Relaxed structures: MgCu2SnS4

In MgCu2SnS4, a fraction x of the Cu atoms was replaced by Li. Every composition used one cell of 8 atoms with 2 of these sites, and the atoms and the lattice relaxed.

MgCu2SnS4 (I-42m), relaxed in TPSSh (VASP):
{"group": "I-42m", "cell": {"a": 5.55, "c": 10.829}, "sites": [["Cu", "4d", 0, 0.5, 0.25], ["Mg", "2a", 0, 0, 0], ["S", "8i", 0.2481, 0.2481, 0.6346], ["Sn", "2b", 0, 0, 0.5]]}

MgLiCuSnS4 (I-4), relaxed in PBEsol (our DFT code):
{"group": "I-4", "cell": {"a": 5.545, "c": 10.895}, "sites": [["Cu", "2c", 0, 0.5, 0.25], ["Li", "2d", 0, 0.5, 0.75], ["Mg", "2a", 0, 0, 0], ["S", "8g", 0.2387, 0.7439, 0.3666], ["Sn", "2b", 0, 0, 0.5]]}

MgLiCuSnS4 (I-4), relaxed in r2SCAN (our DFT code):
{"group": "I-4", "cell": {"a": 5.563, "c": 11.007}, "sites": [["Cu", "2c", 0, 0.5, 0.25], ["Li", "2d", 0, 0.5, 0.75], ["Mg", "2a", 0, 0, 0], ["S", "8g", 0.2392, 0.7451, 0.3688], ["Sn", "2b", 0, 0, 0.5]]}

MgLi2SnS4 (I-42m), relaxed in HSE06 (our DFT code):
{"group": "I-42m", "cell": {"a": 5.568, "c": 11.385}, "sites": [["Li", "4d", 0, 0.5, 0.25], ["Mg", "2a", 0, 0, 0], ["S", "8i", 0.2452, 0.2452, 0.6255], ["Sn", "2b", 0, 0, 0.5]]}
